Relaxed structures from a DFT study of interstitial H in amorphous In-Ga-Zn oxide (In:Ga:Zn = 4:2:3)

They can include metastable forms and reference structures, such as a clean host or a free molecule. Learned potentials proposed many of the starting structures, and made any amorphous part.

A periodic cell (Ga16HIn32O96Zn24, charge -1), relaxed in r2SCAN:
169
Lattice="12.9333 0 0 0 12.9333 0 0 0 12.9333" pbc="T T T"
In 5.163 7.756 0.007
O 10.556 9.841 0.02
Zn 3.602 1.937 0.175
Zn 2.928 4.79 0.224
O 11.63 1.627 0.541
Ga 11.336 8.241 0.503
O 2.046 0.724 0.597
O 5.21 0.881 0.629
Zn 9.764 1.26 0.658
O 1.396 5.788 0.744
O 0.205 8.65 0.675
Zn 8.802 10.565 0.684
Ga 6.909 1.538 0.81
In 11.626 11.622 1.021
O 6.974 3.315 1.058
O 8.841 5.669 1.253
O 9.617 12.309 1.259
Zn 5.457 4.442 1.387
O 6.557 8.309 1.403
In 3.428 10.245 1.435
O 3.75 3.478 1.512
Zn 1.811 7.526 1.475
O 3.667 8.141 1.634
O 11.712 4.837 1.673
O 0.628 2.935 1.78
Ga 11.644 2.895 1.981
O 10.596 7.694 2.091
O 9.692 2.599 2.161
Zn 7.561 6.893 2.214
Zn 1.091 0.946 2.303
Ga 10.387 5.905 2.325
Zn 5.264 12.836 2.298
O 7.206 0.65 2.439
Zn 0.64 5.06 2.422
O 5.199 10.893 2.36
O 8.188 10.449 2.493
O 12.706 12.569 2.489
In 8.14 3.966 2.672
O 6.513 5.371 2.802
Ga 6.578 9.521 2.773
O 11.322 10.256 2.76
Zn 0.153 9.057 2.853
O 1.953 10.092 2.908
Ga 8.411 12.272 2.94
O 0.834 7.123 3.158
In 3.164 3.355 3.496
Zn 4.033 7.993 3.702
O 7.944 8.085 3.711
In 9.822 9.014 3.655
O 2.023 1.634 3.827
O 11.722 2.509 3.809
O 9.645 5.23 3.884
O 3.75 6.026 3.965
O 9.836 12.786 4.013
O 5.095 3.255 4.15
O 1.415 4.394 4.082
O 4.791 0.269 4.166
In 9.845 1.921 4.319
In 12.021 11.742 4.259
Zn 6.224 1.654 4.438
O 5.585 9.196 4.366
O 7.921 2.831 4.475
Zn 0.464 2.723 4.599
In 5.508 5.174 4.652
O 7.404 11.956 4.657
O 12.808 9.685 4.772
In 1.845 6.352 4.918
O 10.895 7.558 4.9
In 1.876 10.191 5.046
In 5.48 11.311 5.033
In 2.839 0.403 5.307
O 2.892 8.289 5.298
O 0.964 12.24 5.287
Zn 6.964 8.071 5.423
Ga 10.293 5.923 5.495
O 9.413 9.816 5.575
O 3.499 11.338 5.692
O 6.567 6.263 5.92
Ga 12.169 8.429 5.918
In 9.157 11.838 5.887
O 11.242 12.183 6.144
O 3.395 2.216 6.164
O 11.555 4.843 6.307
O 0.516 7.201 6.318
O 0.207 2.05 6.421
O 6.376 1.753 6.462
O 9.731 2.073 6.45
Zn 7.975 2.954 6.543
O 1.932 4.882 6.812
Zn 1.799 2.922 7.046
O 9.342 6.564 7.018
Ga 4.863 2.552 7.213
O 7.178 8.809 7.222
In 12.918 12.88 7.177
In 11.462 2.985 7.33
Zn 2.796 8.307 7.266
O 1.585 9.92 7.296
O 5.57 11.461 7.281
O 4.772 4.406 7.38
In 9.405 8.733 7.361
O 11.514 9.068 7.498
O 2.163 0.186 7.647
Zn 6.55 0.175 7.674
Zn 6.461 5.547 7.681
In 0.127 5.693 7.681
O 8.362 12.439 7.678
In 3.172 11.268 7.864
O 7.559 4.011 8.076
Ga 5.914 9.813 8.07
Zn 9.608 0.837 8.164
Ga 3.252 5.064 8.209
O 2.453 6.834 8.42
O 4.101 9.406 8.355
O 11.462 1.164 8.55
O 4.953 1.284 8.637
Ga 9.911 5.757 8.599
O 10.056 3.899 8.75
O 2.567 3.122 8.84
In 0.121 9.676 8.81
O 12.799 3.897 8.893
O 11.567 6.507 8.88
O 12.788 11.705 8.942
O 5.949 6.522 9.221
In 2.784 1.112 9.424
O 9.041 9.038 9.375
O 8.32 1.579 9.598
Ga 8.092 3.451 9.775
O 6.241 9.654 9.882
O 8.881 6.3 10.01
In 7.395 7.826 9.956
O 3.049 11.68 9.989
O 3.368 5.255 10.131
Ga 2.401 7.099 10.288
O 1.632 8.946 10.254
In 12.005 0.015 10.385
In 11.098 3.284 10.447
In 1.417 4.132 10.376
In 5.689 1.461 10.609
Zn 12.035 7.228 10.553
O 11.936 9.192 10.608
O 6.345 3.454 10.657
In 3.635 9.769 10.704
O 9.99 12.181 10.654
O 6.702 12.511 10.731
O 0.951 1.031 10.78
O 0.839 6.226 10.83
Ga 8.461 0.24 10.893
In 5.381 5.374 10.865
In 10.014 10.08 10.851
H 11.059 1.594 11.1
O 3.785 1.07 11.264
O 9.196 3.879 11.283
O 3.847 7.755 11.272
Ga 6.472 10.758 11.359
O 12.586 3.881 11.727
O 6.955 6.83 11.839
Zn 0.57 9.709 11.925
O 8.125 10.27 11.904
In 2.021 12.405 11.852
O 2.329 3.308 12.067
In 8.894 5.784 12.07
O 12.768 11.697 12.123
O 11.058 6.761 12.285
O 5.079 10.044 12.325
O 8.198 1.139 12.48
O 2.403 10.484 12.565
In 0.606 2.211 12.702
Zn 12.667 5.555 12.699
O 4.716 5.591 12.882

A periodic cell (Ga16HIn32O96Zn24, charge -1), relaxed in HSE06:
169
Lattice="12.9333 0 0 0 12.9333 0 0 0 12.9333" pbc="T T T"
O 10.558 9.796 0.012
Zn 3.553 1.93 0.194
Zn 2.927 4.792 0.194
O 11.537 1.856 0.438
O 5.242 0.929 0.529
Ga 11.35 8.209 0.515
O 1.988 0.743 0.6
O 1.388 5.772 0.733
O 0.206 8.67 0.673
Zn 8.815 10.561 0.668
Zn 9.771 1.212 0.765
Ga 6.945 1.556 0.779
In 11.635 11.519 1.023
O 6.986 3.314 1.102
O 8.829 5.695 1.27
O 9.666 12.269 1.265
Zn 5.467 4.445 1.371
Zn 1.799 7.523 1.43
O 6.498 8.289 1.423
In 3.377 10.259 1.439
O 3.747 3.483 1.484
O 3.639 8.174 1.586
O 11.691 4.852 1.699
O 0.61 2.934 1.76
Ga 11.621 2.941 1.994
O 10.617 7.687 2.112
O 9.67 2.595 2.23
Zn 7.529 6.894 2.243
Zn 1.038 0.967 2.311
O 5.166 10.921 2.264
Zn 5.308 12.859 2.264
O 7.218 0.593 2.351
Zn 0.607 5.105 2.419
Ga 10.362 5.907 2.351
O 8.162 10.452 2.461
O 12.633 12.594 2.454
In 8.127 3.949 2.728
Ga 6.538 9.572 2.719
O 6.514 5.348 2.82
O 11.315 10.239 2.781
Zn 0.168 9.048 2.873
O 1.94 10.126 2.919
Ga 8.401 12.259 2.953
O 0.857 7.135 3.135
In 3.118 3.343 3.442
Zn 4.036 8.047 3.665
O 7.953 8.087 3.711
In 9.819 8.995 3.671
O 2.012 1.635 3.829
O 11.728 2.492 3.8
O 9.635 5.227 3.912
O 3.774 6.092 3.906
O 1.42 4.413 4.047
O 9.801 12.814 4.027
O 4.808 0.288 4.152
O 5.015 3.291 4.159
In 12.021 11.751 4.243
O 5.582 9.252 4.32
In 9.86 1.938 4.378
O 7.898 2.801 4.519
Zn 6.134 1.724 4.557
Zn 0.449 2.758 4.627
In 5.468 5.193 4.637
O 7.405 11.913 4.643
O 12.815 9.704 4.772
In 1.901 6.368 4.873
O 10.874 7.548 4.931
In 5.478 11.343 5.045
In 1.878 10.214 5.052
In 2.815 0.43 5.33
O 2.912 8.328 5.277
O 0.958 12.245 5.268
Zn 6.944 8.078 5.391
Ga 10.308 5.899 5.533
O 9.441 9.812 5.585
O 3.497 11.376 5.694
O 6.521 6.266 5.911
Ga 12.174 8.435 5.895
In 9.154 11.82 5.881
O 11.237 12.199 6.109
O 3.376 2.185 6.243
O 0.55 7.223 6.228
O 11.584 4.836 6.313
O 0.222 2.049 6.424
O 9.788 2.171 6.496
O 6.343 1.812 6.563
Zn 7.982 2.94 6.606
O 2.099 4.949 6.709
Zn 1.768 3.006 7.125
O 9.377 6.514 7.085
Zn 2.814 8.319 7.244
O 7.19 8.798 7.181
In 12.903 12.887 7.154
In 9.424 8.686 7.342
O 1.591 9.911 7.29
O 5.602 11.445 7.255
Ga 4.788 2.525 7.353
In 11.547 3.021 7.447
O 4.847 4.38 7.471
O 11.529 9.047 7.481
In 0.21 5.754 7.592
O 8.377 12.514 7.631
O 2.132 0.14 7.654
Zn 6.54 0.173 7.706
Zn 6.533 5.518 7.665
In 3.163 11.25 7.86
Ga 5.934 9.797 8.042
Zn 9.642 0.887 8.142
O 7.733 4.069 8.158
Ga 3.306 5.115 8.171
O 4.12 9.414 8.343
O 2.43 6.854 8.406
O 11.511 1.133 8.553
O 0.235 3.937 8.594
O 4.957 1.192 8.715
Ga 10.005 5.726 8.677
O 11.664 6.516 8.84
In 0.115 9.66 8.79
O 2.726 3.063 8.862
O 10.311 3.913 8.945
O 12.776 11.673 8.9
O 6.043 6.462 9.242
O 9.045 9.056 9.331
In 2.726 1.062 9.415
O 8.408 1.595 9.633
O 6.309 9.631 9.832
Ga 7.926 3.391 9.857
In 7.446 7.811 9.946
O 3.014 11.654 9.973
O 3.369 5.28 10.089
O 9.035 6.394 10.09
O 1.613 8.942 10.249
In 1.432 4.117 10.301
Ga 2.385 7.1 10.275
In 12.001 12.887 10.347
Zn 12.034 7.215 10.539
O 11.927 9.185 10.586
O 9.985 12.137 10.635
In 5.565 1.338 10.729
O 6.201 3.352 10.668
In 3.599 9.774 10.709
O 0.886 1.01 10.788
In 10.802 3.141 10.797
In 5.355 5.36 10.849
O 0.856 6.206 10.847
In 10.012 10.048 10.834
O 6.722 12.501 10.764
Ga 8.484 0.236 10.902
H 10.886 1.424 11.111
O 3.648 0.996 11.291
O 3.828 7.761 11.253
Ga 6.501 10.714 11.313
O 8.962 3.92 11.358
O 12.543 3.862 11.582
O 6.954 6.859 11.829
Zn 0.555 9.704 11.904
O 8.139 10.231 11.893
In 1.985 12.417 11.866
O 2.285 3.331 12.03
In 8.867 5.86 12.11
O 12.753 11.676 12.127
O 5.094 10.016 12.249
O 11.091 6.743 12.298
O 8.253 1.139 12.485
Zn 12.711 5.525 12.612
O 2.407 10.512 12.561
In 0.579 2.247 12.681
O 4.724 5.594 12.855
In 5.154 7.779 12.906

A periodic cell (Ga16HIn32O96Zn24, charge -1), relaxed in r2SCAN:
169
Lattice="12.9333 0 0 0 12.9333 0 0 0 12.9333" pbc="T T T"
O 11.565 1.034 0.121
Zn 3.578 1.946 0.158
Zn 2.916 4.807 0.225
Ga 11.366 8.268 0.476
O 2.011 0.74 0.559
O 5.184 0.888 0.636
O 1.383 5.808 0.748
O 0.235 8.677 0.65
Zn 8.816 10.526 0.692
Ga 6.879 1.545 0.803
Zn 9.691 1.203 0.854
In 11.634 11.669 0.923
O 6.981 3.312 1.103
O 8.842 5.678 1.273
O 9.579 12.267 1.308
Zn 5.452 4.441 1.399
Zn 1.837 7.592 1.388
O 6.561 8.316 1.409
In 3.479 10.278 1.409
O 3.724 3.48 1.498
O 3.687 8.169 1.62
O 0.313 2.727 1.659
O 11.726 4.994 1.788
O 9.81 2.642 2.123
O 10.559 7.778 2.052
Ga 11.596 3.171 2.24
Zn 7.534 6.891 2.229
Zn 1.081 0.917 2.28
Zn 5.259 12.866 2.317
O 7.211 0.668 2.439
Ga 10.331 6.021 2.379
O 5.228 10.917 2.387
Zn 0.591 5.388 2.495
O 8.202 10.433 2.513
O 12.582 12.675 2.457
In 8.154 3.977 2.694
O 11.338 10.291 2.718
O 6.514 5.365 2.816
Zn 0.189 9.162 2.79
Ga 6.594 9.518 2.784
O 1.973 10.19 2.867
Ga 8.388 12.267 2.959
O 0.926 7.25 3.152
In 3.176 3.396 3.503
In 9.824 9.061 3.639
Zn 4.066 7.997 3.664
O 7.964 8.078 3.712
O 2.001 1.677 3.778
O 9.623 5.248 3.903
O 3.797 6.017 3.924
O 11.66 2.758 4.019
O 1.39 4.431 3.972
O 9.81 12.829 4.021
O 5.112 3.265 4.123
O 4.792 0.299 4.179
In 12.011 11.757 4.218
O 5.603 9.19 4.366
Zn 6.229 1.674 4.455
In 9.864 1.916 4.457
O 7.955 2.823 4.473
Zn 0.502 2.763 4.637
In 5.529 5.168 4.682
O 12.819 9.72 4.731
O 7.401 11.953 4.662
In 1.935 6.364 4.91
O 10.892 7.549 4.858
In 1.891 10.2 5.015
In 5.468 11.31 5.011
O 0.962 12.261 5.232
In 2.819 0.443 5.297
O 2.949 8.312 5.269
Zn 6.99 8.072 5.419
Ga 10.309 5.922 5.526
O 9.415 9.814 5.573
O 3.495 11.365 5.666
Ga 12.172 8.445 5.85
O 6.641 6.247 5.909
In 9.155 11.828 5.903
O 3.354 2.266 6.143
O 11.236 12.209 6.101
O 0.558 7.255 6.223
O 11.598 4.88 6.318
O 0.222 2.043 6.417
O 6.369 1.823 6.476
O 9.74 2.165 6.546
Zn 7.965 2.991 6.599
O 2.091 4.947 6.674
Zn 1.749 3.011 7.12
O 9.385 6.546 7.069
In 12.927 12.882 7.128
Ga 4.807 2.562 7.225
Zn 2.801 8.305 7.241
O 7.189 8.788 7.221
O 1.599 9.915 7.261
O 5.583 11.446 7.257
In 11.535 3.048 7.417
O 4.853 4.426 7.37
In 9.428 8.706 7.356
O 11.53 9.071 7.44
O 2.178 0.169 7.607
Zn 6.532 0.188 7.642
In 0.232 5.79 7.615
Zn 6.532 5.577 7.684
O 8.357 12.502 7.662
In 3.189 11.254 7.834
O 7.709 4.107 8.135
Ga 5.926 9.802 8.057
Zn 9.594 0.902 8.177
Ga 3.303 5.082 8.168
O 4.114 9.381 8.322
O 2.381 6.832 8.397
O 11.481 1.141 8.516
O 4.962 1.233 8.606
O 0.231 3.939 8.595
Ga 10.01 5.739 8.66
O 2.752 3.119 8.819
O 11.661 6.549 8.838
In 0.127 9.649 8.772
O 10.274 3.923 8.904
O 12.804 11.679 8.875
O 6.001 6.528 9.228
O 9.012 9.135 9.331
In 2.796 1.092 9.382
O 8.267 1.604 9.629
Ga 7.965 3.465 9.843
O 6.214 9.657 9.884
In 7.436 7.852 9.955
O 3.092 11.665 9.955
O 3.367 5.292 10.091
O 9.021 6.424 10.056
O 1.648 8.939 10.232
In 12.033 0.003 10.297
In 1.415 4.114 10.318
Ga 2.391 7.094 10.279
Zn 12.029 7.214 10.547
In 5.663 1.409 10.593
O 6.221 3.437 10.635
O 11.935 9.178 10.568
O 0.976 1.02 10.717
In 10.813 2.925 10.688
In 3.675 9.757 10.678
O 10.004 12.204 10.681
In 10.032 10.094 10.827
O 6.729 12.501 10.788
Ga 8.476 0.267 10.93
In 5.356 5.408 10.864
O 0.848 6.203 10.859
O 3.758 1.058 11.258
O 9.011 3.918 11.336
O 3.856 7.743 11.258
Ga 6.502 10.736 11.371
O 12.5 3.825 11.653
O 6.958 6.854 11.832
In 2.045 12.39 11.818
Zn 0.601 9.708 11.87
O 8.143 10.201 11.911
O 12.844 11.63 12.038
H 11.208 1.153 12.143
O 2.287 3.34 12.055
In 8.912 5.851 12.087
O 11.093 6.763 12.302
O 5.106 10.027 12.339
O 8.218 1.163 12.521
O 2.458 10.479 12.54
In 0.578 2.182 12.607
Zn 12.715 5.516 12.607
O 4.714 5.599 12.892
In 5.183 7.77 12.928
O 10.59 9.874 12.927

A periodic cell (Ga16HIn32O96Zn24, charge -1), relaxed in HSE06:
169
Lattice="12.9333 0 0 0 12.9333 0 0 0 12.9333" pbc="T T T"
O 11.574 1.032 0.148
Zn 3.571 1.935 0.147
Zn 2.921 4.806 0.204
O 1.997 0.747 0.545
Ga 11.361 8.268 0.485
O 5.184 0.904 0.644
O 0.228 8.679 0.662
Zn 8.831 10.543 0.687
Ga 6.883 1.534 0.799
O 1.386 5.797 0.75
Zn 9.695 1.196 0.861
In 11.639 11.661 0.936
O 6.991 3.296 1.112
O 8.845 5.681 1.264
O 9.606 12.262 1.327
Zn 5.468 4.44 1.361
Zn 1.83 7.581 1.382
O 6.523 8.301 1.416
In 3.437 10.273 1.427
O 3.732 3.489 1.484
O 3.673 8.182 1.594
O 0.299 2.715 1.655
O 11.728 4.993 1.817
O 9.809 2.651 2.119
O 10.553 7.773 2.055
Ga 11.591 3.172 2.244
Zn 7.531 6.899 2.228
Zn 1.069 0.915 2.272
O 5.204 10.914 2.312
Zn 5.279 12.854 2.318
O 7.217 0.641 2.419
Ga 10.326 6.018 2.376
Zn 0.595 5.393 2.503
O 8.18 10.434 2.492
O 12.625 12.609 2.465
In 8.161 3.975 2.687
Ga 6.563 9.546 2.748
O 11.331 10.273 2.75
O 6.523 5.353 2.798
Zn 0.196 9.151 2.817
O 1.985 10.173 2.908
Ga 8.388 12.255 2.966
O 0.942 7.244 3.159
In 3.162 3.376 3.464
Zn 4.043 8.036 3.663
O 7.966 8.08 3.71
In 9.818 9.047 3.65
O 2.009 1.665 3.776
O 9.619 5.256 3.902
O 3.794 6.066 3.918
O 11.656 2.728 4.01
O 1.415 4.428 3.969
O 9.791 12.844 4.031
O 4.804 0.287 4.188
O 5.066 3.29 4.151
In 12.033 11.733 4.226
O 5.595 9.229 4.339
Zn 6.198 1.705 4.475
In 9.855 1.92 4.458
O 7.95 2.823 4.456
Zn 0.499 2.763 4.632
In 5.513 5.196 4.632
O 7.407 11.911 4.659
O 12.841 9.717 4.754
In 1.95 6.368 4.917
O 10.899 7.549 4.862
In 1.903 10.204 5.049
In 5.478 11.32 5.048
In 2.82 0.438 5.303
O 2.947 8.322 5.296
O 0.976 12.259 5.251
Zn 6.973 8.079 5.402
Ga 10.315 5.924 5.524
O 9.451 9.811 5.583
O 3.501 11.377 5.694
O 6.567 6.262 5.905
Ga 12.18 8.438 5.856
In 9.17 11.816 5.889
O 11.249 12.205 6.077
O 3.354 2.23 6.176
O 0.553 7.231 6.21
O 11.59 4.873 6.318
O 0.231 2.055 6.416
O 6.368 1.836 6.487
O 9.746 2.192 6.533
Zn 7.967 2.994 6.603
O 2.096 4.953 6.682
Zn 1.756 3.013 7.129
O 9.397 6.546 7.071
In 12.92 12.89 7.124
Ga 4.802 2.554 7.244
O 7.203 8.811 7.189
Zn 2.822 8.322 7.27
O 1.604 9.919 7.29
O 5.604 11.447 7.255
In 11.545 3.05 7.421
O 4.841 4.402 7.427
In 9.439 8.7 7.356
O 11.544 9.052 7.448
O 2.164 0.163 7.643
Zn 6.546 0.189 7.637
In 0.222 5.783 7.601
O 8.377 12.519 7.623
Zn 6.511 5.562 7.675
In 3.175 11.263 7.859
O 7.723 4.118 8.139
Ga 5.944 9.805 8.052
Zn 9.598 0.921 8.161
Ga 3.291 5.078 8.183
O 4.128 9.418 8.35
O 2.395 6.835 8.403
O 11.495 1.134 8.466
O 4.96 1.225 8.612
O 0.236 3.952 8.59
Ga 10.016 5.725 8.661
O 2.727 3.114 8.845
O 11.667 6.53 8.835
In 0.114 9.674 8.78
O 10.291 3.913 8.912
O 12.774 11.692 8.874
O 6.031 6.516 9.241
O 9.051 9.098 9.335
In 2.779 1.099 9.398
O 8.271 1.604 9.621
Ga 7.965 3.461 9.841
O 6.306 9.648 9.846
In 7.463 7.835 9.959
O 3.06 11.662 9.976
O 3.366 5.293 10.098
O 9.042 6.413 10.066
O 1.627 8.944 10.239
In 12.011 0.039 10.276
In 1.398 4.123 10.319
Ga 2.383 7.097 10.276
Zn 12.014 7.22 10.538
In 5.654 1.406 10.58
O 6.223 3.426 10.633
O 11.923 9.185 10.562
O 0.967 1.013 10.726
In 10.807 2.909 10.7
In 3.631 9.769 10.705
O 9.998 12.201 10.654
In 5.358 5.397 10.847
In 10.03 10.103 10.823
O 6.729 12.516 10.779
Ga 8.48 0.272 10.924
O 0.847 6.204 10.856
O 3.763 1.066 11.246
O 9.011 3.919 11.329
O 3.83 7.758 11.26
Ga 6.517 10.734 11.328
O 12.493 3.824 11.653
O 6.976 6.858 11.83
In 2.005 12.39 11.822
Zn 0.576 9.712 11.878
O 8.157 10.242 11.903
O 2.266 3.343 12.045
In 8.909 5.84 12.083
O 12.832 11.631 12.051
H 11.224 1.126 12.173
O 11.1 6.768 12.309
O 5.12 10.009 12.267
O 8.224 1.145 12.525
In 0.568 2.19 12.602
Zn 12.723 5.521 12.596
O 2.459 10.503 12.558
O 4.725 5.603 12.861
In 5.179 7.783 12.902
O 10.598 9.874 12.925

A periodic cell (Ga16HIn32O96Zn24, charge -1), relaxed in r2SCAN:
169
Lattice="12.9333 0 0 0 12.9333 0 0 0 12.9333" pbc="T T T"
In 5.019 7.669 0.124
Zn 3.559 2.151 0.184
Zn 2.846 4.846 0.294
Zn 9.774 1.236 0.396
O 2.125 0.768 0.513
Ga 11.267 8.189 0.45
O 0.112 8.757 0.621
Zn 8.595 10.623 0.613
O 5.065 0.806 0.724
Ga 6.824 1.445 0.796
O 1.344 5.886 0.795
O 6.897 3.221 1.09
In 11.447 11.525 1.074
O 9.531 12.369 1.234
O 8.874 5.676 1.27
O 6.518 8.368 1.34
O 0.161 2.482 1.457
Zn 5.408 4.39 1.463
Zn 1.734 7.691 1.486
O 3.652 3.543 1.611
O 3.615 8.249 1.704
O 11.735 4.905 1.765
In 3.331 10.445 1.757
O 9.78 2.57 1.868
Ga 11.535 3.062 2.116
Zn 7.516 6.88 2.112
O 10.713 7.706 2.144
Zn 1.103 0.839 2.177
O 7.146 0.623 2.445
Ga 10.369 5.954 2.405
O 12.566 12.613 2.415
Zn 5.215 12.795 2.403
Zn 0.566 5.336 2.519
O 8.2 10.437 2.478
In 8.182 3.888 2.612
O 5.312 10.866 2.708
O 6.554 5.345 2.769
O 11.249 10.259 2.771
Zn 12.906 9.003 2.927
Ga 6.624 9.444 2.851
Ga 8.396 12.279 2.941
O 1.752 9.968 2.989
O 0.823 7.177 3.217
O 7.938 8.049 3.643
O 1.915 1.625 3.743
In 3.181 3.322 3.664
In 9.782 9.017 3.669
Zn 4.054 7.946 3.752
O 11.636 2.703 3.916
O 9.618 5.194 3.905
O 1.35 4.362 3.988
O 3.783 5.964 3.984
O 9.861 12.774 3.997
O 5.184 3.244 4.081
O 4.779 0.32 4.233
In 11.99 11.77 4.24
Zn 6.295 1.629 4.411
O 8.031 2.751 4.415
O 5.623 9.025 4.447
In 9.913 1.849 4.523
In 5.574 5.153 4.648
Zn 0.436 2.688 4.653
O 7.438 11.977 4.66
O 12.665 9.718 4.829
O 10.832 7.516 4.894
In 5.502 11.256 4.946
In 1.887 6.298 4.954
In 1.788 10.111 5.076
In 2.816 0.411 5.233
O 0.953 12.211 5.188
O 2.879 8.237 5.309
Zn 7.016 7.976 5.439
Ga 10.242 5.889 5.547
O 3.481 11.294 5.52
O 9.411 9.814 5.605
O 6.746 6.145 5.895
Ga 12.079 8.401 5.928
In 9.164 11.841 5.917
O 3.292 2.34 5.987
O 11.248 12.314 6.151
O 0.499 7.237 6.268
O 6.363 1.78 6.421
O 11.509 4.844 6.376
O 0.115 1.981 6.477
O 9.752 2.07 6.606
Zn 7.97 2.897 6.61
O 2.006 4.866 6.688
Ga 4.779 2.556 7.082
O 9.38 6.6 7.096
In 0.116 12.791 7.101
Zn 1.699 2.909 7.163
O 7.235 8.731 7.236
O 5.611 11.371 7.17
O 4.816 4.416 7.3
Zn 2.751 8.27 7.273
O 1.608 9.967 7.261
In 9.403 8.762 7.447
O 2.221 0.22 7.495
In 11.458 3.024 7.501
O 11.495 9.096 7.51
In 0.203 5.741 7.638
In 3.322 11.283 7.648
O 8.337 12.516 7.644
Zn 6.488 0.146 7.685
Zn 6.503 5.544 7.697
Ga 5.931 9.726 8.009
O 7.669 4.068 8.071
Ga 3.282 5.013 8.16
O 4.129 9.32 8.245
Zn 9.562 0.815 8.384
O 2.399 6.748 8.377
O 4.893 1.302 8.493
O 0.152 3.913 8.643
Ga 10.01 5.798 8.659
O 2.722 3.074 8.832
In 0.133 9.695 8.772
O 11.664 6.548 8.88
O 12.766 11.753 8.911
O 10.14 3.978 8.951
O 11.247 1.508 9.08
O 5.97 6.567 9.201
In 2.798 0.947 9.479
O 9.061 9.086 9.485
O 3.414 11.777 9.637
O 8.227 1.664 9.698
Ga 8.158 3.555 9.789
O 6.241 9.6 9.843
O 8.906 6.287 10.045
In 7.435 7.815 9.985
O 1.683 8.859 10.049
O 3.416 5.295 10.106
O 6.609 12.609 10.223
In 5.812 1.641 10.348
In 1.453 4.079 10.312
Ga 2.437 7.071 10.264
O 9.92 12.251 10.26
In 3.578 9.812 10.435
In 12.005 12.93 10.479
O 0.945 1.072 10.577
O 6.376 3.61 10.602
Zn 12.131 7.215 10.571
O 11.969 9.164 10.566
In 10.934 3.014 10.681
Ga 8.347 0.067 10.864
In 5.397 5.447 10.875
O 0.905 6.187 10.875
In 10.119 10.231 10.868
Ga 6.38 10.972 11.05
H 1.727 11.564 10.956
O 4.002 1.131 11.283
O 3.837 7.884 11.327
O 9.133 3.834 11.427
O 12.593 3.828 11.597
O 1.985 11.022 11.722
O 8.059 10.995 11.779
O 6.948 6.829 11.872
Zn 0.383 9.87 11.91
O 4.851 10.687 11.988
O 11.296 1.402 12.069
O 2.3 3.363 12.091
In 8.945 5.796 12.089
O 12.052 11.449 12.05
O 11.1 6.677 12.278
O 8.018 1.028 12.414
In 0.606 2.004 12.439
Zn 12.736 5.471 12.615
In 3.568 12.339 12.589
O 4.671 5.568 12.918
O 10.15 9.563 12.899
